Relaxed structures from a DFT study of Br2 adsorbed on hydroxylated monoclinic HfO2(-111), with 2.3 terminal OH and 2.3 bridging OH per nm²

They can include metastable forms and reference structures, such as a clean host or a free molecule. Learned potentials proposed many of the starting structures, and made any amorphous part.

A slab (Br2H12Hf36O78), relaxed in r2SCAN+rVV10 with the first 45 atoms held:
128
Lattice="11.8704 0 0 -4.9449 11.0328 0 0 0 28" pbc="T T F"
H 5.751 0.775 5.004
H 0.148 4.439 5
H 6.411 8.122 5.001
O 6.536 0.742 5.556
O 0.933 4.409 5.553
O 7.196 8.091 5.554
H 7.313 2.317 5.789
H 1.708 5.995 5.787
H -3.897 9.674 5.787
O 7.827 3.063 6.194
O 2.221 6.74 6.193
O -3.384 10.418 6.194
O 10.59 0.437 6.717
O 4.985 4.115 6.717
O -0.62 7.793 6.717
O 4.18 0.523 6.891
O -1.425 4.201 6.891
O 4.84 7.878 6.891
O 1.743 1.992 7.309
Hf 9.5 2.307 7.263
O 8.008 5.67 7.308
Hf 3.895 5.984 7.263
O 2.403 9.348 7.307
Hf -1.71 9.662 7.263
Hf 6.26 0.164 7.485
O 8.253 0.694 7.528
Hf 3.756 2.563 7.468
Hf 0.655 3.841 7.484
O 2.648 4.372 7.528
Hf -1.849 6.241 7.467
Hf 6.92 7.519 7.484
O -2.957 8.05 7.527
Hf 4.416 9.918 7.467
Hf 0.508 0.409 7.787
Hf 6.774 4.087 7.787
Hf 1.168 7.764 7.787
O 5.817 2.115 8.188
O 0.213 5.793 8.187
O 6.478 9.47 8.187
O -0.555 2.245 8.378
O 5.71 5.923 8.378
O 0.104 9.6 8.378
O 8.502 3.201 8.729
O 2.897 6.879 8.728
O -2.708 10.556 8.728
O 3.7 2.767 9.434
O -1.907 6.444 9.434
O 4.361 10.125 9.44
O 6.618 0.145 9.793
O 1.008 3.826 9.782
O 7.272 7.509 9.793
O 0.206 0.298 9.942
O 6.471 3.977 9.939
O 0.864 7.655 9.938
Hf 5.496 1.978 10.297
Hf -0.113 5.652 10.295
Hf 6.141 9.339 10.308
Hf -0.268 2.278 10.547
Hf 5.997 5.956 10.547
Hf 0.394 9.632 10.546
O 4.227 0.414 10.61
O -1.382 4.091 10.61
O 4.882 7.768 10.62
O 9.63 1.678 10.685
O 4.021 5.361 10.674
O -1.589 9.036 10.674
Hf -2.693 10.858 10.743
Hf 8.513 3.491 10.752
Hf 2.903 7.172 10.753
Hf 8.368 0.113 11.006
Hf 2.756 3.8 10.982
Hf -2.847 7.468 10.98
O 1.771 1.8 11.349
O 8.037 5.47 11.354
O 2.426 9.147 11.361
O 7.242 1.948 11.505
O 1.627 5.626 11.5
O -3.97 9.31 11.514
O 4.55 3.012 11.842
O -1.058 6.681 11.849
O 5.205 10.344 11.877
O -0.273 2.56 12.574
O 5.99 6.218 12.579
O 0.365 9.878 12.578
O 8.805 3.529 12.924
O 3.189 7.188 12.917
O -2.389 10.888 12.902
O 2.429 3.665 13.08
O -3.185 7.335 13.085
O 3.08 11.008 13.103
Hf 1.474 1.693 13.502
Hf 7.738 5.351 13.504
Hf 2.123 9.031 13.512
O 5.588 1.391 13.715
O -0.014 5.072 13.748
Hf -3.609 9.304 13.733
Hf 7.591 1.924 13.812
Hf 4.495 3.214 13.807
Hf 1.982 5.603 13.812
Hf -1.114 6.885 13.813
O 6.274 8.739 13.773
O 0.253 0.102 13.929
Hf 5.152 10.56 13.871
Hf -1.26 3.464 14.045
O 6.505 3.773 13.995
Hf 4.998 7.146 14.038
O 0.893 7.449 14.011
Hf -0.594 10.833 14.038
O 9.666 1.569 14.396
O 4.061 5.248 14.407
O -1.587 8.927 14.414
O 3.264 1.665 14.57
O -2.347 5.345 14.576
O 3.908 8.985 14.553
O 0.423 2.705 15.093
O 6.681 6.372 15.109
O 1.071 10.073 15.097
H 0.936 3.447 15.51
H 7.191 7.08 15.547
H 1.583 10.827 15.499
O 7.271 1.353 15.717
O 1.7 5.008 15.733
O -3.918 8.873 15.771
H 8.024 1.241 16.311
H 2.476 4.982 16.299
H -3.149 8.938 16.349
Br 6.19 9.975 16.845
Br 4.391 11.023 18.007

A slab (Br2H12Hf36O78), relaxed in r2SCAN+rVV10 with the first 45 atoms held:
128
Lattice="11.8704 0 0 -4.9449 11.0328 0 0 0 28" pbc="T T F"
H 5.751 0.775 5.004
H 0.148 4.439 5
H 6.411 8.122 5.001
O 6.536 0.742 5.556
O 0.933 4.409 5.553
O 7.196 8.091 5.554
H 7.313 2.317 5.789
H 1.708 5.995 5.787
H -3.897 9.674 5.787
O 7.827 3.063 6.194
O 2.221 6.74 6.193
O -3.384 10.418 6.194
O 10.59 0.437 6.717
O 4.985 4.115 6.717
O -0.62 7.793 6.717
O 4.18 0.523 6.891
O -1.425 4.201 6.891
O 4.84 7.878 6.891
O 1.743 1.992 7.309
Hf 9.5 2.307 7.263
O 8.008 5.67 7.308
Hf 3.895 5.984 7.263
O 2.403 9.348 7.307
Hf -1.71 9.662 7.263
Hf 6.26 0.164 7.485
O 8.253 0.694 7.528
Hf 3.756 2.563 7.468
Hf 0.655 3.841 7.484
O 2.648 4.372 7.528
Hf -1.849 6.241 7.467
Hf 6.92 7.519 7.484
O -2.957 8.05 7.527
Hf 4.416 9.918 7.467
Hf 0.508 0.409 7.787
Hf 6.774 4.087 7.787
Hf 1.168 7.764 7.787
O 5.817 2.115 8.188
O 0.213 5.793 8.187
O 6.478 9.47 8.187
O -0.555 2.245 8.378
O 5.71 5.923 8.378
O 0.104 9.6 8.378
O 8.502 3.201 8.729
O 2.897 6.879 8.728
O -2.708 10.556 8.728
O 3.698 2.767 9.434
O -1.905 6.448 9.44
O 4.36 10.121 9.433
O 6.613 0.149 9.782
O 1.006 3.831 9.794
O 7.278 7.501 9.793
O 0.206 0.299 9.939
O 6.469 3.977 9.938
O 0.866 7.654 9.942
Hf 5.492 1.975 10.295
Hf -0.125 5.661 10.308
Hf 6.157 9.332 10.297
Hf -0.268 2.278 10.548
Hf 5.999 5.955 10.547
Hf 0.392 9.633 10.547
O 4.223 0.413 10.609
O -1.383 4.09 10.619
O 4.887 7.769 10.609
O 9.626 1.683 10.675
O 4.016 5.359 10.675
Hf 2.912 7.181 10.743
O -1.58 9.033 10.686
Hf 8.508 3.494 10.754
Hf -2.697 10.846 10.752
Hf 8.362 0.122 10.982
Hf 2.758 3.79 10.981
Hf -2.842 7.468 11.006
O 2.432 9.155 11.349
O 1.771 1.791 11.354
O 8.032 5.47 11.361
O 7.232 1.948 11.5
O 1.635 5.632 11.514
O -3.968 9.303 11.504
O 4.547 3.003 11.849
O 5.21 10.367 11.842
O -1.061 6.665 11.877
O -0.275 2.54 12.579
O 5.971 6.201 12.579
O 0.389 9.917 12.574
O 8.795 3.51 12.917
O 3.218 7.21 12.902
O -2.405 10.884 12.924
O 2.42 3.658 13.085
O -3.186 7.33 13.103
O 3.09 11.02 13.08
Hf 1.473 1.673 13.505
Hf 7.729 5.354 13.513
Hf 2.134 9.048 13.502
Hf 1.996 5.626 13.733
O 6.249 8.746 13.715
O 5.592 1.394 13.75
Hf 7.587 1.925 13.812
Hf 4.491 3.208 13.813
O 0.009 5.062 13.774
Hf -3.619 9.279 13.812
Hf 5.155 10.569 13.807
Hf -1.113 6.883 13.87
O 0.913 7.457 13.926
O 0.24 0.095 13.995
Hf -1.267 3.468 14.038
O 6.499 3.772 14.012
Hf 5.012 7.155 14.038
Hf -0.599 10.819 14.045
O 9.667 1.57 14.407
O 4.018 5.248 14.414
O -1.543 8.924 14.395
O 3.258 1.667 14.576
O -2.357 5.308 14.555
O 3.924 9.02 14.571
O 0.414 2.693 15.11
O 6.676 6.394 15.097
O 1.083 10.059 15.094
H 7.189 7.148 15.5
H 1.597 10.802 15.51
H 0.923 3.398 15.553
O 7.307 1.328 15.733
O 7.933 8.705 15.717
O 1.685 5.206 15.773
H 8.084 1.3 16.298
H -3.185 8.596 16.311
H 2.453 5.271 16.351
Br -0.072 6.31 16.845
Br -1.858 7.377 18.013

A slab (Br2H12Hf36O78), relaxed in r2SCAN+rVV10 with the first 45 atoms held:
128
Lattice="11.8704 0 0 -4.9449 11.0328 0 0 0 28" pbc="T T F"
H 5.751 0.775 5.004
H 0.148 4.439 5
H 6.411 8.122 5.001
O 6.536 0.742 5.556
O 0.933 4.409 5.553
O 7.196 8.091 5.554
H 7.313 2.317 5.789
H 1.708 5.995 5.787
H -3.897 9.674 5.787
O 7.827 3.063 6.194
O 2.221 6.74 6.193
O -3.384 10.418 6.194
O 10.59 0.437 6.717
O 4.985 4.115 6.717
O -0.62 7.793 6.717
O 4.18 0.523 6.891
O -1.425 4.201 6.891
O 4.84 7.878 6.891
O 1.743 1.992 7.309
Hf 9.5 2.307 7.263
O 8.008 5.67 7.308
Hf 3.895 5.984 7.263
O 2.403 9.348 7.307
Hf -1.71 9.662 7.263
Hf 6.26 0.164 7.485
O 8.253 0.694 7.528
Hf 3.756 2.563 7.468
Hf 0.655 3.841 7.484
O 2.648 4.372 7.528
Hf -1.849 6.241 7.467
Hf 6.92 7.519 7.484
O -2.957 8.05 7.527
Hf 4.416 9.918 7.467
Hf 0.508 0.409 7.787
Hf 6.774 4.087 7.787
Hf 1.168 7.764 7.787
O 5.817 2.115 8.188
O 0.213 5.793 8.187
O 6.478 9.47 8.187
O -0.555 2.245 8.378
O 5.71 5.923 8.378
O 0.104 9.6 8.378
O 8.502 3.201 8.729
O 2.897 6.879 8.728
O -2.708 10.556 8.728
O 3.697 2.767 9.434
O -1.904 6.443 9.435
O 4.355 10.112 9.434
O 6.61 0.146 9.785
O 1.01 3.829 9.792
O 7.272 7.502 9.787
O 0.204 0.296 9.937
O 6.469 3.977 9.938
O 0.865 7.653 9.936
Hf 5.489 1.976 10.296
Hf -0.112 5.657 10.299
Hf 6.151 9.331 10.296
Hf -0.267 2.276 10.546
Hf 0.388 9.63 10.542
O 4.222 0.411 10.621
O -1.377 4.09 10.621
Hf 6 5.952 10.554
O 4.888 7.767 10.631
O 9.626 1.68 10.669
O 4.022 5.361 10.682
O -1.59 9.035 10.673
Hf 8.513 3.494 10.75
Hf 2.911 7.174 10.754
Hf -2.703 10.846 10.753
Hf 8.36 0.121 10.979
Hf 2.756 3.797 10.989
Hf -2.852 7.471 10.986
O 8.042 5.47 11.35
O 1.77 1.79 11.353
O 2.42 9.147 11.355
O 7.237 1.952 11.496
O 1.642 5.64 11.51
O -3.981 9.301 11.51
O 4.547 3.004 11.843
O -1.055 6.688 11.846
O 5.215 10.368 11.844
O -0.285 2.518 12.577
O 5.994 6.191 12.589
O 0.367 9.878 12.578
O 8.808 3.515 12.918
O -2.418 10.872 12.924
O 3.211 7.236 12.96
O 2.41 3.646 13.08
O -3.185 7.331 13.083
O 3.082 11.016 13.066
Hf 1.471 1.68 13.51
Hf 7.743 5.343 13.508
Hf 2.098 9.046 13.503
O 5.594 1.373 13.726
O -0.004 5.064 13.722
Hf 7.585 1.921 13.802
Hf 4.492 3.199 13.807
Hf 1.994 5.6 13.816
Hf -1.111 6.884 13.809
O 6.222 8.747 13.773
Hf -3.631 9.269 13.813
Hf 5.163 10.6 13.805
O 0.241 0.091 14.009
Hf -1.253 3.47 14.035
O 6.51 3.755 13.999
O 0.898 7.447 14.005
Hf -0.613 10.822 14.041
Hf 5.017 7.116 14.065
O 9.66 1.569 14.409
O 4.066 5.202 14.353
O -1.557 8.918 14.405
O 3.261 1.652 14.574
O -2.331 5.333 14.569
O 3.879 9.124 14.623
O 0.418 2.71 15.095
O 6.722 6.355 15.088
O 1.061 10.067 15.101
H 0.935 3.458 15.501
H 7.214 7.1 15.519
H 1.582 10.818 15.497
O 7.296 1.313 15.723
O 1.691 4.997 15.724
O 7.961 8.683 15.737
H 8.075 1.279 16.283
H 2.426 5 16.346
H -3.126 8.652 16.292
Br 3.913 7.789 16.598
Br 4.1 6.075 18.214

A slab (Br2H12Hf36O78), relaxed in r2SCAN+rVV10 with the first 45 atoms held:
128
Lattice="11.8704 0 0 -4.9449 11.0328 0 0 0 28" pbc="T T F"
H 5.751 0.775 5.004
H 0.148 4.439 5
H 6.411 8.122 5.001
O 6.536 0.742 5.556
O 0.933 4.409 5.553
O 7.196 8.091 5.554
H 7.313 2.317 5.789
H 1.708 5.995 5.787
H -3.897 9.674 5.787
O 7.827 3.063 6.194
O 2.221 6.74 6.193
O -3.384 10.418 6.194
O 10.59 0.437 6.717
O 4.985 4.115 6.717
O -0.62 7.793 6.717
O 4.18 0.523 6.891
O -1.425 4.201 6.891
O 4.84 7.878 6.891
O 1.743 1.992 7.309
Hf 9.5 2.307 7.263
O 8.008 5.67 7.308
Hf 3.895 5.984 7.263
O 2.403 9.348 7.307
Hf -1.71 9.662 7.263
Hf 6.26 0.164 7.485
O 8.253 0.694 7.528
Hf 3.756 2.563 7.468
Hf 0.655 3.841 7.484
O 2.648 4.372 7.528
Hf -1.849 6.241 7.467
Hf 6.92 7.519 7.484
O -2.957 8.05 7.527
Hf 4.416 9.918 7.467
Hf 0.508 0.409 7.787
Hf 6.774 4.087 7.787
Hf 1.168 7.764 7.787
O 5.817 2.115 8.188
O 0.213 5.793 8.187
O 6.478 9.47 8.187
O -0.555 2.245 8.378
O 5.71 5.923 8.378
O 0.104 9.6 8.378
O 8.502 3.201 8.729
O 2.897 6.879 8.728
O -2.708 10.556 8.728
O 3.699 2.766 9.438
O -1.905 6.444 9.432
O 4.355 10.12 9.432
O 6.614 0.151 9.79
O 1.009 3.823 9.792
O 7.274 7.501 9.783
O 0.203 0.305 9.939
O 6.471 3.973 9.941
O 0.866 7.654 9.936
Hf 5.489 1.978 10.296
Hf -0.111 5.655 10.295
Hf 6.154 9.329 10.289
Hf 5.998 5.953 10.545
Hf 0.391 9.631 10.547
O 4.226 0.414 10.618
Hf -0.272 2.281 10.567
O -1.383 4.092 10.61
O 4.886 7.764 10.612
O 9.621 1.68 10.687
O 4.023 5.352 10.68
O -1.583 9.042 10.678
Hf 8.517 3.498 10.752
Hf 2.908 7.166 10.752
Hf -2.703 10.856 10.752
Hf 8.359 0.112 10.984
Hf 2.753 3.794 10.994
Hf -2.847 7.48 10.979
O 1.762 1.796 11.365
O 8.038 5.471 11.352
O 2.429 9.141 11.354
O 7.236 1.951 11.521
O 1.632 5.627 11.505
O -3.974 9.315 11.491
O -1.046 6.69 11.839
O 5.203 10.351 11.831
O 4.552 2.989 11.859
O -0.281 2.566 12.601
O 5.985 6.21 12.573
O 0.388 9.901 12.582
O 8.814 3.527 12.931
O 3.204 7.199 12.925
O -2.403 10.882 12.919
O 2.429 3.662 13.09
O -3.179 7.357 13.062
O 3.063 10.997 13.083
Hf 1.459 1.688 13.518
Hf 7.737 5.365 13.504
Hf 2.14 9.027 13.507
O 6.264 8.731 13.728
O 5.62 1.394 13.818
Hf 7.616 1.935 13.766
Hf 4.5 3.211 13.821
O -0.005 5.069 13.769
Hf 1.987 5.599 13.822
Hf -1.103 6.905 13.8
Hf -3.615 9.281 13.804
Hf 5.164 10.548 13.788
O 0.247 0.087 13.995
O 6.519 3.765 13.996
Hf 5.012 7.138 14.041
O 0.912 7.452 14.007
Hf -0.606 10.826 14.035
Hf -1.269 3.485 14.103
O 9.678 1.507 14.31
O 4.072 5.239 14.408
O -1.541 8.935 14.409
O -2.337 5.392 14.504
O 3.262 1.662 14.568
O 3.926 9.016 14.579
O 0.422 2.703 15.118
O 6.692 6.386 15.095
O 1.071 10.048 15.117
H 0.931 3.44 15.544
H 7.208 7.135 15.5
H 1.561 10.769 15.556
O 1.728 5.015 15.746
O 7.966 8.678 15.724
O 7.471 1.47 15.815
H 8.256 0.999 16.119
H 2.515 4.979 16.297
H -3.129 8.629 16.288
Br 8.861 3.331 16.785
Br -1.545 4.958 17.676
